Relaxed structures: amorphous SiO2/HfO2 with an oxide layer of 75% V and 25% Ra

Each slab has the added oxide between SiO2 below and HfO2 above. Learned potentials melted, quenched and relaxed it. DFT then relaxed only its middle, for up to 12 steps.

A slab (Hf24O113Ra2Si24V6), relaxed in r2SCAN:
169
Lattice="10.5 0 0 0 10.5 0 0 0 30" pbc="T T F"
O 3.967 4.629 5.104
O 3.258 1.998 5.339
O 1.226 3.705 5.395
O 4.621 7.228 5.437
Si 2.859 3.557 5.699
O 6.643 5.344 5.767
Si 5.016 5.669 5.851
O 9.304 4.615 6.147
O 6.356 9.007 6.101
O 9.648 1.973 6.168
O 8.404 7.239 6.205
O 3.869 9.921 6.156
O 8.76 9.915 6.329
Si 10.417 3.417 6.378
Si 4.815 8.59 6.371
Si 8.084 5.656 6.532
Si 3.644 0.997 6.586
Si 7.81 8.662 6.734
Si 8.967 0.831 7.116
O 5.014 1.647 7.175
O 2.965 3.715 7.311
O 4.716 5.544 7.429
O 2.458 1.23 7.728
O 7.546 1.38 7.675
O 0.539 3.223 7.897
O 4.599 8.04 7.9
O 2.336 6.853 8.084
O 8.011 5.58 8.16
Si 6.07 1.26 8.322
Si 2.073 2.758 8.263
Si 3.93 6.607 8.327
O 9.85 0.458 8.411
O 7.625 8.585 8.367
O 5.637 10.237 8.69
O 10.43 6.488 8.884
O 0.984 8.976 8.976
Si 1.231 7.397 9.13
Si 8.966 6.048 9.446
Si 6.494 9.102 9.476
Si 0.192 10.219 9.561
O 5.979 2.09 9.696
O 2.54 3.129 9.729
O 4.026 6.043 9.832
O 1.141 0.796 10.313
O 9.111 4.732 10.361
O 5.546 8.13 10.384
O 8.5 7.249 10.471
O 1.804 7.208 10.626
O 7.431 9.689 10.667
O 9.92 9.565 10.807
Si 3.058 6.334 11.117
O 9.823 2.376 11.213
Si 2.986 3.461 11.233
Si 8.631 8.719 11.203
Si 5.939 2.471 11.273
O 4.562 3.313 11.476
Si 8.863 3.651 11.521
Si 0.674 1.608 11.635
O 7.291 3.3 11.574
O 2.541 4.927 11.69
Si 5.196 8.063 11.993
O 2.015 2.464 12.075
O 3.924 7.101 12.21
O 5.858 1.289 12.357
O 4.748 9.503 12.54
O 8.636 8.616 12.804
O 0.302 6.484 12.898
O 6.388 7.411 12.867
O 9.35 4.17 12.978
O 0.555 0.852 13.062
Si 5.048 0.339 13.398
O 3.611 1.065 13.796
Si 7.656 7.804 13.811
V 9.959 5.573 13.864
V 1.907 1.457 14.121
O 8.482 6.46 14.304
O 1.828 2.965 14.679
O 5.797 0.073 14.775
O 7.256 8.513 15.165
O 0.374 5.239 15.323
O 1.526 0.549 15.547
O 3.554 4.966 15.645
O 4.024 9.238 16.024
V 5.638 9.109 16.104
O 7.033 2.396 16.239
V 1.944 4.918 16.244
O 10.277 9.058 16.38
Ra 4.322 1.832 16.724
O 5.642 7.363 16.74
V 0.286 0.034 16.77
O 9.395 1.096 16.959
O 2.165 6.281 17.183
Ra 8.687 6.974 17.209
V 8.193 2.366 17.346
Hf 4.329 6.012 17.304
O 1.996 3.694 17.424
O 8.968 3.86 17.457
O 6.094 9.933 17.537
O 5.479 4.462 17.572
O 1.151 10.463 18.212
O 7.47 2.343 19.028
O 3.882 7.798 19.093
O 0.335 5.216 19.232
O 3.798 5.233 19.224
O 7.155 7.852 19.238
O 0.592 7.955 19.216
O 3.865 10.39 19.21
O 3.9 2.686 19.297
O 0.36 2.662 19.414
O 7.44 5.057 19.399
Hf 5.553 9.066 19.429
Hf 2.175 9.119 19.491
Hf 2.031 3.987 19.604
Hf 5.606 4.09 19.59
Hf 9.237 4.056 19.651
O 5.885 0.175 20.628
O 9.143 0.294 20.559
Hf 3.89 1.303 20.72
O 1.969 0.177 20.821
Hf 0.319 6.737 20.771
Hf 7.457 6.665 20.833
Hf 0.31 1.311 20.861
Hf 7.501 1.318 20.87
Hf 3.824 6.589 20.852
O 2.086 5.467 21.034
O 5.572 5.509 21.02
O 9.18 5.471 21.082
O 2.199 2.706 21.247
O 5.696 2.694 21.194
O 9.056 2.778 21.289
O 9.109 7.908 21.324
O 2.227 8.031 21.256
O 5.495 8.045 21.254
O 0.376 1.591 22.924
O 3.881 1.591 22.929
O 7.377 1.593 22.927
O 0.379 6.84 22.924
O 3.88 6.841 22.927
O 7.373 6.842 22.929
O 0.38 4.116 23.119
O 3.881 4.118 23.12
O 7.375 4.119 23.121
O 0.378 9.368 23.119
O 3.881 9.368 23.12
O 7.376 9.37 23.119
Hf 2.131 3.002 23.407
Hf 5.628 3.001 23.411
Hf 9.127 3.002 23.409
Hf 2.129 8.253 23.406
Hf 5.629 8.251 23.41
Hf 9.127 8.253 23.408
Hf 0.379 0.34 24.509
Hf 3.881 0.337 24.511
Hf 7.379 0.338 24.511
Hf 0.38 5.588 24.508
Hf 3.88 5.588 24.511
Hf 7.377 5.587 24.513
O 2.125 1.633 24.881
O 5.632 1.632 24.887
O 9.131 1.632 24.884
O 2.132 4.44 24.934
O 5.627 4.437 24.942
O 9.128 4.438 24.935
O 2.126 6.882 24.878
O 5.628 6.881 24.885
O 9.13 6.879 24.878
O 2.131 9.692 24.932
O 5.629 9.689 24.938
O 9.128 9.69 24.934

A slab (Hf24O113Ra2Si24V6), relaxed in r2SCAN:
169
Lattice="10.5 0 0 0 10.5 0 0 0 30" pbc="T T F"
O 2.502 4.258 5.041
O 5.231 5.897 5.263
O 10.445 3.09 5.46
Si 3.899 4.96 5.691
O 7.493 2.953 5.885
O 7.966 6.501 5.92
O 4.702 3.563 6.018
Si 1.437 3.488 6.054
Si 9.06 3.06 6.4
Si 6.396 6.218 6.407
O 0.376 6.528 6.433
O 2.119 2.193 6.718
O 3.147 6.063 6.663
Si 6.14 3.351 6.768
Si 9.309 6.097 6.803
O 9.16 4.525 7.045
O 6.425 4.864 7.345
O 5.918 7.503 7.263
O 9.197 1.808 7.434
O 1.319 4.409 7.414
Si 1.668 5.991 7.354
O 5.834 2.175 7.837
O 5.696 10.062 8.002
O 3.481 0.656 8.083
Si 2.323 1.757 8.271
O 9.209 6.753 8.251
Si 6.169 8.598 8.423
Si 5.029 0.92 8.502
O 7.749 8.847 8.614
O 0.892 1.212 8.793
O 1.892 6.64 8.833
Si 9.854 1.72 8.916
O 2.991 2.797 9.335
Si 8.702 7.757 9.36
O 5.233 8.199 9.674
O 9.189 0.511 9.772
O 9.685 2.993 9.912
O 5.018 1.321 10.086
O 9.86 8.527 10.156
Si 2.148 6.356 10.402
O 7.898 6.854 10.392
O 3.139 5.101 10.586
Si 3.809 2.264 10.668
O 5.816 5.37 10.665
O 3.445 9.897 10.816
Si 4.249 8.515 10.905
Si 9.777 9.973 10.866
O 2.987 7.547 11.036
Si 7.265 5.725 11.31
O 0.828 6.176 11.315
O 8.136 4.394 11.45
O 0.769 10.288 11.373
Si 9.323 3.307 11.48
Si 4.479 4.923 11.469
O 2.65 1.603 11.584
O 4.534 3.33 11.635
Si 2.303 0.038 11.771
O 8.746 9.972 12.142
O 5.17 8.354 12.22
O 0.091 3.909 12.257
O 8.903 2.027 12.387
Si 0.597 5.37 12.714
O 7.018 6.445 12.747
O 4.497 5.832 12.827
Si 5.562 7.051 13.089
Si 8.48 0.691 13.185
O 2.552 10.072 13.307
O 9.917 6.125 13.574
O 1.881 5.234 13.669
O 6.986 0.855 13.794
O 4.278 1.724 14.004
O 6.327 3.505 14.067
O 1.344 1.827 14.249
V 2.686 0.932 14.477
V 5.873 2.061 14.543
O 9.357 0.3 14.557
O 5.584 7.579 14.613
Si 9.739 6.378 15.162
O 9.808 7.989 15.47
Hf 2.321 5.269 15.604
O 8.255 5.85 15.693
O 4.655 5.188 15.777
O 3.023 7.204 15.833
V 9.041 9.545 15.795
O 7.466 9.332 15.856
O 2.638 0.387 16.034
O 2.835 3.309 15.979
O 0.38 5.576 15.987
V 4.702 6.927 15.97
O 5.649 2.168 16.333
Ra 0.469 2.115 16.737
Hf 4.428 3.645 17.114
V 7.881 5.205 17.283
O 5.402 7.473 17.327
O 9.489 10.235 17.339
O 8.965 3.961 17.573
O 2.88 5.032 17.745
O 6.211 4.785 17.902
Ra 5.719 10.098 17.959
O 8.45 6.253 18.421
O 3.717 0.932 19.133
O 4.444 3.407 19.194
O 0.783 0.788 19.255
O 0.692 3.471 19.332
O 3.798 8.674 19.297
O 7.866 8.98 19.319
O 0.666 5.951 19.38
O 0.724 8.721 19.382
Hf 9.626 9.936 19.407
O 7.592 3.681 19.673
Hf 9.536 4.744 19.653
Hf 2.396 4.898 19.652
V 5.89 4.687 19.836
Hf 2.387 10.069 19.764
O 4.4 5.743 19.943
O 6.729 6.029 20.382
O 9.182 1.083 20.557
O 5.997 1.141 20.667
Hf 4.148 2.038 20.758
Hf 0.707 2.146 20.85
Hf 0.625 7.368 20.891
Hf 4.081 7.576 20.88
Hf 7.742 7.757 20.876
Hf 7.592 2.213 20.982
O 9.302 6.328 20.981
O 2.378 6.341 21.122
O 2.471 3.489 21.229
O 2.394 0.964 21.283
O 9.55 3.539 21.369
O 5.774 3.66 21.36
O 5.891 8.497 21.372
O 2.401 8.816 21.424
O 9.496 8.88 21.351
O 0.668 2.387 23.023
O 4.166 2.387 23.023
O 7.668 2.39 23.022
O 0.669 7.638 23.025
O 4.167 7.638 23.026
O 7.671 7.639 23.025
O 0.674 4.915 23.219
O 4.173 4.914 23.219
O 7.673 4.916 23.217
O 0.672 10.164 23.219
O 4.171 10.163 23.219
O 7.672 10.165 23.216
Hf 2.422 3.799 23.509
Hf 5.923 3.801 23.506
Hf 9.422 3.801 23.507
Hf 2.421 9.05 23.51
Hf 5.922 9.051 23.508
Hf 9.421 9.051 23.509
Hf 0.672 1.136 24.607
Hf 4.173 1.137 24.607
Hf 7.673 1.137 24.605
Hf 0.674 6.386 24.609
Hf 4.174 6.384 24.609
Hf 7.674 6.386 24.608
O 2.418 2.429 24.982
O 5.92 2.431 24.978
O 9.419 2.431 24.978
O 2.425 5.238 25.034
O 5.925 5.239 25.033
O 9.423 5.239 25.032
O 2.419 7.679 24.984
O 5.92 7.68 24.98
O 9.422 7.68 24.982
O 2.423 10.488 25.033
O 5.924 10.489 25.032
O 9.422 10.489 25.032

A slab (Hf24O113Ra2Si24V6), relaxed in r2SCAN:
169
Lattice="10.5 0 0 0 10.5 0 0 0 30" pbc="T T F"
O 4.016 4.548 5.384
O 1.372 5.433 5.503
O 9.2 5.596 5.456
O 5.059 8.904 5.465
O 6.581 5.103 5.59
O 3.246 7.139 5.564
O 7.426 7.683 5.629
O 5.934 2.507 5.748
O 7.062 10.428 5.702
O 2.529 9.743 5.842
O 8.515 2.015 5.851
O 0.161 3.307 6.024
Si 2.9 5.617 5.971
Si 7.759 6.128 6.038
Si 5.436 4.038 6.056
Si 3.629 8.592 6.136
Si 6.535 8.962 6.131
O 0.315 0.647 6.154
Si 0.003 4.905 6.177
Si 7.073 1.446 6.282
Si 9.963 1.967 6.554
Si 1.467 10.311 6.927
O 2.956 5.472 7.597
O 7.894 6.068 7.649
O 0.84 8.974 7.646
O 5.168 4.098 7.671
O 10.377 5.223 7.776
O 3.792 8.636 7.771
O 6.391 8.9 7.77
O 7.075 1.338 7.9
O 2.117 0.875 8.001
O 5.305 6.587 8.13
O 9.82 1.981 8.174
Si 4.356 5.309 8.395
O 4.625 1.343 8.48
Si 5.158 8.145 8.513
Si 9.157 5.873 8.629
Si 10.466 8.753 9.018
O 9.438 9.983 8.972
O 9.734 7.315 9.122
Si 3.191 1.171 9.175
Si 6.276 1.509 9.304
Si 9.312 1.027 9.409
O 6.441 3.092 9.841
O 8.485 5.001 9.822
O 4.195 5.177 9.965
O 7.88 1.208 10.097
O 2.816 2.539 10.054
O 5.099 8.184 10.115
O 2.953 10.49 10.29
O 0.832 8.908 10.395
O 5.695 0.451 10.476
O 10.34 1.404 10.651
Si 7.549 3.963 10.666
O 7.788 9.167 11.2
Si 2.059 9.528 11.21
Si 4.84 5.082 11.414
Si 2.638 2.902 11.603
O 8.739 3.356 11.639
O 6.416 4.741 11.618
Si 4.577 8.036 11.637
O 2.99 8.296 11.712
V 6.668 10.158 11.702
Si 10.081 2.442 11.86
O 1.067 3.202 12.019
O 3.662 4.132 12.107
O 4.709 6.498 12.218
O 5.442 9.07 12.517
O 3.245 1.752 12.581
O 1.644 10.254 12.654
O 7.239 0.788 12.94
O 9.761 1.709 13.291
Si 2.581 0.701 13.58
Si 8.4 1.142 13.997
O 3.669 10.285 14.435
O 5.072 2.596 14.54
Ra 3.688 4.852 14.712
O 0.925 5.628 14.734
O 10.361 8.124 14.72
O 1.886 1.596 14.772
O 2.874 7.546 14.801
O 8.711 10.323 14.873
O 7.802 2.311 14.981
V 1.152 7.163 15.258
V 6.225 2.881 15.637
V 3.271 9.074 15.63
O 6.289 4.561 15.697
Ra 8.929 5.292 16.192
O 1.752 9.482 16.218
Hf 9.814 9.457 16.198
V 1.203 1.794 16.401
O 10.271 0.963 16.556
O 0.811 3.393 16.84
O 4.403 8.663 16.795
O 0.93 7.116 16.954
O 8.445 8.294 16.968
O 5.386 2.372 17.151
O 8.166 2.997 17.458
O 2.087 1.463 17.819
O 10.274 9.589 18.515
O 3.052 6.77 18.6
O 6.435 6.992 18.655
O 3.039 3.875 18.849
O 6.563 4.319 18.824
O 9.865 4.356 18.806
O 6.344 9.513 18.763
O 9.844 7.103 18.924
Hf 1.27 7.933 18.877
Hf 4.663 8.107 18.914
Hf 8.061 8.192 18.916
O 2.896 9.304 18.866
Hf 1.068 3.03 19.008
Hf 4.984 3.012 18.951
V 8.253 3.115 19.058
O 9.598 1.931 19.439
O 6.967 1.958 19.651
O 4.512 1.31 19.941
Hf 10.141 0.141 20.211
Hf 3.021 5.467 20.227
Hf 2.907 0.129 20.305
Hf 6.299 0.196 20.297
O 1.36 1.406 20.29
Hf 6.457 5.653 20.315
Hf 9.883 5.672 20.344
O 1.289 6.631 20.425
O 4.683 6.713 20.488
O 8.111 6.819 20.598
O 8.253 9.716 20.567
O 1.193 4.154 20.717
O 4.773 4.171 20.758
O 8.232 4.219 20.751
O 1.173 9.343 20.762
O 4.688 9.382 20.76
O 2.963 0.069 22.416
O 6.466 0.068 22.414
O 9.962 0.069 22.419
O 2.964 5.317 22.404
O 6.466 5.318 22.404
O 9.964 5.317 22.403
O 2.964 2.788 22.603
O 6.462 2.79 22.604
O 9.962 2.79 22.605
O 2.964 8.043 22.608
O 6.463 8.042 22.607
O 9.964 8.042 22.609
Hf 1.214 3.903 22.885
Hf 4.713 3.903 22.887
Hf 8.212 3.904 22.886
Hf 1.214 9.157 22.901
Hf 4.714 9.155 22.898
Hf 8.213 9.156 22.899
Hf 2.963 1.32 23.998
Hf 6.463 1.318 23.997
Hf 9.962 1.322 23.999
Hf 2.963 6.565 23.99
Hf 6.463 6.565 23.99
Hf 9.963 6.564 23.99
O 1.214 0.023 24.375
O 4.717 0.021 24.372
O 8.211 0.023 24.375
O 1.213 2.465 24.415
O 4.712 2.463 24.418
O 8.211 2.465 24.416
O 1.213 5.269 24.36
O 4.714 5.269 24.361
O 8.216 5.27 24.36
O 1.213 7.709 24.419
O 4.712 7.709 24.42
O 8.211 7.71 24.419

A slab (Hf24O113Ra2Si24V6), relaxed in r2SCAN:
169
Lattice="10.5 0 0 0 10.5 0 0 0 30" pbc="T T F"
O 6.726 3.791 5.145
O 4.233 2.712 5.215
O 1.91 1.123 5.604
O 9.252 4.657 5.641
Si 5.255 3.833 5.83
O 4.84 5.424 5.809
O 0.233 6.815 5.958
O 0.331 9.541 5.98
Si 3.357 1.663 6.131
Si 7.985 3.82 6.173
O 4.16 0.255 6.359
O 8.543 8.26 6.434
O 8.288 2.269 6.492
Si 10.364 5.351 6.597
Si 10.164 8.204 6.593
Si 1.011 0.326 6.706
O 1.026 4.237 6.739
O 6.202 9.382 6.833
O 4.175 7.852 6.965
Si 4.406 6.244 7.175
Si 4.647 9.438 7.212
O 10.489 1.35 7.411
O 2.946 2.609 7.412
O 5.408 3.419 7.427
Si 7.622 9.087 7.487
O 7.623 4.59 7.563
O 3.037 5.492 7.565
Si 8.918 1.454 7.73
Si 2.288 4.052 7.74
O 8.337 10.475 7.823
O 1.908 10.267 7.93
O 9.9 5.67 8.129
O 10.433 8.205 8.207
Si 6.268 4.406 8.416
O 5.475 5.844 8.383
O 4.267 9.809 8.753
O 7.386 8.302 8.872
O 8.599 2.178 9.127
Si 10.288 6.881 9.135
Si 2.738 10.144 9.308
O 2.096 4.096 9.357
O 6.594 3.706 9.853
O 1.165 6.501 9.895
O 2.516 0.989 10.225
Si 7.623 2.517 10.348
O 9.122 7.063 10.271
Si 7.668 7.789 10.348
O 2.226 8.953 10.312
Si 2.192 5.355 10.393
O 3.722 5.972 10.624
O 6.441 6.781 10.72
O 6.849 1.145 10.752
Si 4.927 6.91 11.27
O 4.458 8.467 11.333
O 7.643 9.064 11.321
O 8.62 2.91 11.573
Si 1.995 1.127 11.78
O 1.636 4.748 11.788
Si 2.919 8.817 11.809
Si 7.225 0.018 11.884
O 0.384 1.399 11.918
Si 9.442 1.868 12.548
O 2.663 2.403 12.524
O 2.535 10.248 12.496
O 8.528 0.546 12.687
O 5.923 10.399 12.821
O 5.115 6.513 12.861
O 2.604 7.589 12.857
Si 2.174 3.857 13.029
O 3.449 4.659 13.622
V 3.648 6.386 13.776
O 9.549 2.564 13.991
O 1.14 3.905 14.245
V 5.539 10.318 14.547
O 4.472 9.155 14.82
Si 10.243 3.614 15.007
O 9.054 7.976 14.992
O 4.787 1.392 15.087
O 9.45 5.037 15.218
O 4.126 6.505 15.294
O 1.093 6.909 15.437
O 6.966 9.968 15.37
V 10.009 6.739 15.669
O 7.615 2.602 15.892
O 2.4 2.011 16.133
O 10.469 3.015 16.509
Ra 6.636 5.019 16.559
V 4.16 1.693 16.69
Hf 8.003 8.71 16.711
O 6.561 7.565 16.802
V 7.495 1.653 17.207
O 8.637 0.29 17.311
O 5.943 1.077 17.321
O 4.42 3.262 17.317
O 9.506 7.148 17.301
V 1.226 2.016 17.378
O 3.643 0.378 17.672
O 0.791 0.459 17.659
Ra 3.965 7.529 17.752
O 2.162 2.655 18.74
O 7.651 2.683 18.659
O 8.252 8.813 18.882
O 5.5 5.271 19.01
O 8.117 5.545 19.075
O 5.637 9.207 19.118
Hf 9.537 0.083 19.194
O 10.232 2.095 19.243
O 0.116 5.393 19.249
O 0.216 8.926 19.244
O 2.894 5.596 19.361
Hf 4.083 3.903 19.465
Hf 9.499 7.17 19.459
Hf 4.245 0.032 19.626
O 4.981 1.997 19.595
Hf 9.226 3.871 19.572
O 3.105 8.784 19.82
O 7.924 0.435 20.392
Hf 6.676 5.612 20.646
Hf 6.845 8.952 20.634
Hf 1.368 2.099 20.677
Hf 6.654 2.065 20.706
Hf 1.515 5.365 20.703
O 2.611 0.534 20.756
Hf 1.497 9.179 20.769
O 8.137 7.285 20.926
O 2.678 3.644 21.001
O 7.906 3.739 21.005
O 0.13 0.293 21.107
O 0.524 7.241 21.108
O 0.12 3.784 21.186
O 5.399 3.91 21.172
O 5.593 7.292 21.172
O 5.539 0.194 21.252
O 1.392 2.043 22.84
O 6.642 2.045 22.84
O 1.389 5.533 22.841
O 6.641 5.535 22.841
O 1.388 9.034 22.838
O 6.638 9.039 22.836
O 4.114 2.035 23.04
O 9.363 2.037 23.034
O 4.112 5.533 23.041
O 9.362 5.536 23.038
O 4.109 9.031 23.034
O 9.361 9.037 23.028
Hf 5.223 0.283 23.322
Hf 10.476 0.287 23.32
Hf 5.229 3.785 23.328
Hf 10.478 3.786 23.324
Hf 5.224 7.283 23.324
Hf 10.475 7.286 23.321
Hf 2.64 2.033 24.427
Hf 7.89 2.035 24.424
Hf 2.638 5.531 24.429
Hf 7.89 5.536 24.427
Hf 2.637 9.029 24.425
Hf 7.889 9.035 24.42
O 1.341 0.287 24.794
O 3.782 0.278 24.847
O 6.593 0.289 24.793
O 9.034 0.283 24.845
O 1.345 3.786 24.802
O 6.596 3.788 24.803
O 9.037 3.784 24.847
O 1.341 7.283 24.797
O 6.593 7.29 24.795
O 9.034 7.289 24.846
O 3.788 3.781 24.854
O 3.783 7.283 24.852

A slab (Hf24O113Ra2Si24V6), relaxed in r2SCAN:
169
Lattice="10.5 0 0 0 10.5 0 0 0 30" pbc="T T F"
O 7.251 0.693 5.222
O 4.544 0.043 5.306
O 0.292 7.362 5.253
O 9.718 9.804 5.338
O 3.735 7.748 5.447
O 1.915 9.595 5.378
O 5.562 2.706 5.696
O 0.119 4.393 5.671
Si 0.486 8.895 5.822
Si 3.477 9.357 5.828
Si 5.759 1.071 5.859
Si 8.717 0.44 5.954
O 9.642 1.796 5.952
O 4.323 5.068 5.952
Si 0.344 5.976 6.149
Si 3.5 6.407 6.409
Si 5.507 4.121 6.568
O 1.92 6.02 6.627
Si 10.071 3.192 6.665
O 6.832 5.11 6.699
O 9.479 6.137 7.079
O 8.721 3.647 7.43
O 8.28 10.356 7.426
O 5.866 0.78 7.455
O 0.529 8.757 7.457
O 3.595 9.379 7.456
Si 8.234 5.179 7.567
O 4.152 6.838 7.836
O 6.113 8.684 7.842
O 0.654 3.058 7.881
O 5.189 3.599 8.076
Si 6.819 10.139 8.109
Si 4.563 8.34 8.26
O 0.574 0.648 8.453
Si 0.458 9.596 8.829
O 7.433 5.171 9.027
Si 0.676 2.099 9.15
Si 6.094 4.218 9.373
O 9.701 9.044 9.711
O 6.95 10.263 9.708
O 4.383 8.735 9.771
O 1.717 9.318 9.838
O 9.886 2.347 10.107
O 1.991 2.377 10.06
O 6.613 2.997 10.311
O 5.088 5.091 10.3
O 9.787 4.74 11.264
Si 4.347 8.537 11.348
Si 9.545 8.651 11.29
Si 6.917 10.036 11.309
Si 1.708 9.605 11.44
Si 9.797 3.146 11.519
O 3.834 7.036 11.576
O 9.12 7.128 11.569
Si 1.902 2.082 11.673
Si 4.696 5.704 11.737
O 1.309 0.603 11.798
Si 6.866 2.482 11.833
O 5.825 8.953 11.834
O 8.381 9.614 11.844
O 6.512 0.929 11.975
O 3.184 9.407 12.038
O 0.47 8.768 12.061
O 8.42 2.711 12.242
O 3.353 2.212 12.339
O 0.696 2.942 12.332
Si 9.632 5.854 12.412
O 6.019 6.212 12.518
O 3.803 4.732 12.655
O 5.833 3.183 12.868
Si 4.244 3.266 13.185
O 8.435 5.379 13.43
O 0.382 6.024 13.432
V 7.09 6.383 13.882
O 7.644 7.872 14.176
O 3.915 3.09 14.747
O 0.119 3.843 15.133
V 0.545 5.758 15.208
O 6.431 5.764 15.351
O 9.473 1.285 15.462
O 2.199 5.239 15.606
O 0.579 7.291 15.727
O 7.955 3.577 15.904
V 9.566 2.821 16.023
O 4.86 8.609 15.996
V 3.316 3.991 16.159
O 9.464 5.681 16.431
Ra 8.92 9.233 16.358
V 7.835 5.272 16.698
O 6.528 0.006 16.816
O 4.627 4.777 16.794
Hf 5.08 6.904 16.989
O 3.803 0.514 17.137
V 5.056 9.862 17.239
O 2.775 2.931 17.315
O 7.182 6.985 17.336
O 3.252 6.984 17.597
O 10.011 2.73 17.706
O 7.496 4.639 18.15
Ra 6.913 2.143 18.356
O 5.375 8.462 18.473
Hf 3.373 1.682 18.992
O 8.807 8.551 19.144
O 5.037 0.428 19.16
O 1.619 0.53 19.153
O 8.94 0.729 19.256
O 5.223 6.114 19.286
O 1.433 5.879 19.386
O 1.564 8.392 19.363
Hf 0.102 1.867 19.501
O 8.771 6.103 19.519
Hf 3.156 7.065 19.514
Hf 7.059 7.256 19.455
O 4.565 3.199 19.603
Hf 10.382 7.348 19.84
O 1.94 2.916 19.929
O 10.106 3.512 20.596
O 6.988 3.557 20.717
Hf 5.275 4.64 20.737
O 3.587 8.627 20.828
O 6.856 8.73 20.778
Hf 1.733 9.837 20.827
Hf 8.626 9.983 20.776
Hf 1.463 4.574 20.859
Hf 8.539 4.702 20.925
Hf 5.208 9.956 20.874
O 3.389 0.704 21.226
O 3.351 5.607 21.175
O 10.366 8.759 21.221
O 6.92 0.65 21.341
O 0.014 0.77 21.299
O 6.883 6.067 21.288
O 10.415 5.971 21.411
O 1.658 4.798 22.965
O 5.157 4.795 22.963
O 8.655 4.798 22.966
O 1.659 10.048 22.962
O 5.156 10.044 22.964
O 8.655 10.047 22.961
O 1.658 2.074 23.158
O 5.156 2.071 23.158
O 8.656 2.074 23.157
O 1.656 7.323 23.156
O 5.156 7.32 23.158
O 8.656 7.322 23.157
Hf 3.406 0.957 23.449
Hf 6.906 0.957 23.448
Hf 10.406 0.96 23.445
Hf 3.405 6.207 23.446
Hf 6.905 6.207 23.449
Hf 10.405 6.208 23.449
Hf 1.658 3.543 24.549
Hf 5.157 3.542 24.547
Hf 8.657 3.542 24.549
Hf 1.657 8.793 24.545
Hf 5.157 8.79 24.547
Hf 8.657 8.793 24.545
O 3.407 4.834 24.92
O 6.904 4.833 24.921
O 10.406 4.836 24.922
O 3.406 10.084 24.921
O 6.907 10.084 24.92
O 10.405 10.086 24.915
O 3.406 2.393 24.976
O 6.907 2.393 24.974
O 10.406 2.395 24.973
O 3.405 7.642 24.971
O 6.907 7.643 24.974
O 10.406 7.646 24.973
